Relaxed point defects in ZnTe (F-43m)

Each is one defect in a periodic cell, named by the atoms that it adds and removes. Nearby atoms may have rearranged, and its site needn't be the most stable one. Unless it was free, the lattice is the bulk crystal's, which may come from another functional.

One interstitial H atom (HTe4Zn4, net moment 0.5 μB), relaxed in r2SCAN+rVV10 with the lattice free:
9
Lattice="-0.0007 -0.0007 -5.8775 6.2466 0.1758 0.0002 6.0697 -6.0714 -5.8775" pbc="T T T"
Te 7.769 -4.645 -10.334
Te 4.728 -4.515 -7.387
Te 7.638 -1.606 -7.383
Zn 9.31 -2.972 -5.874
Zn 6.272 0.067 -5.874
Te 4.599 -1.474 -4.457
Zn 6.185 -3.058 -3.109
Zn 3.143 -0.029 -2.81
H 3.154 -0.019 -1.197
